Relaxed structures from a DFT study of one He atom in organosilicate glass (SiCOH) with one methyl group to three Si (modelled as Si30C10O55H30)

They can include metastable forms, forms that only their symmetry keeps from distorting, and reference structures, such as a clean host or a free molecule. Many lattices were held, and may come from another functional. Learned potentials proposed many of the starting structures, and made any amorphous part.

A cell of the film with one added He (10 C, 30 H, 1 He, 55 O and 30 Si atoms), relaxed in r2SCAN+rVV10:
126
Lattice="11.9281 0.253 0.5191 0.2599 12.0237 -0.0703 0.5195 -0.0606 11.5323" pbc="T T T"
Si 4.693 11.11 0.402
O 6.218 11.657 0.383
C 0.593 9.737 0.45
O 1.041 1.049 0.608
H 11.816 10.743 0.601
H 12.08 9 0.803
O 3.477 0.203 1.103
Si 9.052 5.795 1.24
O 5.135 7.212 1.21
O 8.552 7.332 1.16
O 4.284 3.012 1.34
O 4.6 9.769 1.284
O 11.995 3.722 1.405
H 6.885 4.685 1.471
Si 11.973 5.332 1.626
Si 8.174 8.822 1.618
Si 2.068 0.615 1.773
C 7.822 4.694 2.036
O 10.476 5.776 2.04
H 8.198 3.666 2.074
Si 5.231 8.54 2.123
Si 0.973 9.963 2.236
H 10.018 0.529 2.337
O 1.061 5.497 2.268
O 6.788 8.818 2.463
O 9.339 9.474 2.502
O 1.703 11.404 2.524
O 1.954 8.784 2.741
O 2.372 1.857 2.763
Si 3.65 2.872 2.827
H 8.388 0.445 2.994
H 7.599 5.017 3.058
C 9.439 0.237 3.216
H 6.129 11.474 3.228
O 3.145 4.305 3.344
O 4.422 8.295 3.487
Si 9.975 10.502 3.589
Si 1.86 5.25 3.665
O 11.567 10.179 3.681
H 4.442 11.271 3.731
O 4.78 2.304 3.809
Si 2.857 8.212 3.962
H 9.744 0.873 4.055
C 5.448 11.524 4.084
O 2.442 6.664 4.196
H 0.404 3.496 4.533
H 7.586 1.736 4.682
H 5.757 10.754 4.801
Si 5.224 1.18 4.913
C 0.779 4.451 4.919
O 9.322 10.182 5.031
H 5.358 6.444 5.094
H 4.427 4.964 5.348
H 2.831 10.263 5.287
H 6.191 4.902 5.354
C 6.894 1.664 5.527
C 2.707 9.196 5.502
H 0.382 0.509 5.623
H 11.847 5.328 5.697
C 5.326 5.504 5.653
H 1.333 4.242 5.841
H 6.881 2.641 6.017
H 1.753 9.061 6.016
O 4.103 1.219 6.124
H 11.623 8.595 6.149
H 7.307 0.941 6.238
H 3.502 8.906 6.195
Si 9.668 9.987 6.599
C 0.448 0.576 6.715
He 1.45 6.601 6.738
H 10.244 7.621 6.673
C 10.788 8.554 6.856
H 0.884 1.544 6.971
H 1.394 11.818 6.988
O 10.263 11.36 7.217
O 8.225 9.728 7.299
Si 5.376 5.788 7.454
Si 3.946 1.308 7.714
O 9.781 1.94 7.731
O 6.833 6.41 7.865
O 4.206 6.817 7.946
H 11.191 8.509 7.872
Si 10.718 0.607 7.974
O 2.821 2.415 8.089
O 5.836 10.449 8.057
O 5.192 4.386 8.287
O 3.712 11.913 8.268
O 5.361 1.753 8.387
O 7.562 3.255 8.382
Si 7.29 9.952 8.565
O 3.511 9.284 8.666
Si 9.105 2.98 8.767
O 9.931 4.372 8.764
Si 6.04 3.139 8.889
Si 4.434 10.598 8.861
O 1.966 4.683 9.052
Si 3.514 7.722 9.095
Si 7.429 6.999 9.248
O 9.024 6.785 9.301
O 1.974 7.277 9.318
Si 2.296 3.149 9.42
O 7.079 8.566 9.368
O 11.6 6.282 9.528
O 10.766 0.391 9.609
O 7.926 11.015 9.611
Si 10.115 5.666 9.719
Si 1.146 5.937 9.674
O 0.949 2.434 9.972
O 9.128 2.337 10.255
O 4.728 10.753 10.432
O 5.976 3.176 10.512
O 6.687 6.269 10.495
O 4.347 7.566 10.478
O 3.363 3.012 10.632
Si 10.001 1.111 10.849
Si 8.109 11.082 11.221
O 9.891 5.222 11.254
O 1.017 5.764 11.273
Si 5.302 6.553 11.302
Si 4.677 3.566 11.401
H 2.019 9.739 11.369
O 4.518 5.166 11.503
O 9.296 12.109 11.56
O 8.486 9.623 11.793
O 11.019 1.671 11.968
Si 12.488 2.33 12.029

A cell of the film with one added He (10 C, 30 H, 1 He, 55 O and 30 Si atoms), relaxed in r2SCAN+rVV10:
126
Lattice="11.9281 0.253 0.5191 0.2599 12.0237 -0.0703 0.5195 -0.0606 11.5323" pbc="T T T"
O 10.523 1.762 0.447
Si 4.723 11.124 0.413
O 6.25 11.666 0.404
C 0.627 9.735 0.468
O 1.061 1.057 0.613
H 11.846 10.736 0.614
H 12.12 8.995 0.826
O 3.503 0.217 1.108
Si 9.091 5.802 1.244
O 5.155 7.228 1.205
O 8.579 7.336 1.154
O 4.301 3.038 1.35
O 4.624 9.784 1.297
O 12.041 3.743 1.401
H 6.931 4.683 1.479
Si 12.017 5.352 1.63
Si 8.21 8.823 1.627
Si 2.093 0.627 1.778
C 7.867 4.699 2.046
O 10.518 5.796 2.037
H 8.248 3.673 2.088
Si 5.26 8.55 2.125
O 1.093 5.51 2.285
Si 1.004 9.974 2.254
H 9.991 0.521 2.352
O 6.818 8.822 2.461
O 9.376 9.448 2.532
O 1.732 11.418 2.533
O 2.389 1.874 2.763
Si 3.667 2.887 2.836
O 1.987 8.8 2.765
H 8.37 0.406 3.031
H 7.641 5.025 3.066
C 9.429 0.219 3.238
H 6.194 11.499 3.235
O 3.163 4.313 3.373
O 4.459 8.304 3.493
Si 10.001 10.49 3.612
Si 1.886 5.273 3.688
O 11.598 10.193 3.697
O 4.8 2.312 3.807
H 4.52 11.27 3.765
Si 2.898 8.229 3.982
H 9.731 0.862 4.073
C 5.526 11.544 4.102
O 2.479 6.683 4.218
H 0.397 3.563 4.628
H 7.605 1.861 4.662
H 5.859 10.786 4.821
Si 5.272 1.207 4.917
C 0.805 4.521 4.97
H 5.423 6.459 5.091
O 9.362 10.163 5.06
H 4.482 4.982 5.333
H 2.772 10.284 5.301
H 6.246 4.914 5.362
C 6.932 1.742 5.517
C 2.762 9.211 5.524
H 0.408 0.551 5.642
C 5.38 5.519 5.65
H 11.896 5.433 5.741
He 8.988 4.788 5.784
H 1.372 4.334 5.889
H 6.887 2.709 6.026
O 4.152 1.229 6.129
H 1.86 8.99 6.101
H 7.387 1.025 6.208
H 11.677 8.601 6.16
H 3.625 8.999 6.161
Si 9.719 9.982 6.627
C 0.469 0.618 6.734
H 10.313 7.623 6.717
C 10.855 8.56 6.882
H 0.884 1.595 6.992
H 1.429 11.875 7.009
O 10.303 11.365 7.232
O 8.283 9.712 7.338
Si 5.412 5.809 7.45
Si 3.99 1.324 7.718
O 9.787 1.943 7.739
O 6.864 6.438 7.871
O 4.238 6.842 7.926
H 11.275 8.527 7.892
Si 10.741 0.622 7.989
O 2.858 2.424 8.091
O 5.882 10.444 8.07
O 5.219 4.413 8.292
O 3.764 11.927 8.273
O 5.402 1.78 8.39
O 7.593 3.298 8.394
Si 7.333 9.952 8.591
O 3.543 9.304 8.67
Si 9.131 2.996 8.774
O 9.979 4.375 8.768
Si 6.069 3.169 8.897
Si 4.477 10.609 8.868
O 1.995 4.688 9.056
Si 3.545 7.737 9.082
O 9.055 6.782 9.31
Si 7.461 7.005 9.262
O 2.005 7.285 9.295
Si 2.326 3.154 9.421
O 7.12 8.573 9.405
O 11.632 6.293 9.54
O 10.789 0.412 9.624
O 7.959 11.027 9.632
Si 10.151 5.669 9.726
Si 1.183 5.949 9.675
O 0.98 2.436 9.973
O 9.147 2.356 10.264
O 4.769 10.765 10.44
O 6.001 3.199 10.521
O 6.711 6.267 10.5
O 4.377 7.575 10.465
O 3.392 3.017 10.635
Si 10.025 1.136 10.862
Si 8.144 11.098 11.242
O 9.927 5.222 11.26
O 1.068 5.788 11.279
Si 5.324 6.563 11.299
Si 4.698 3.583 11.407
H 2.054 9.739 11.388
Si 0.589 2.093 11.514
O 4.531 5.183 11.504
O 9.322 12.136 11.578
O 8.539 9.645 11.815
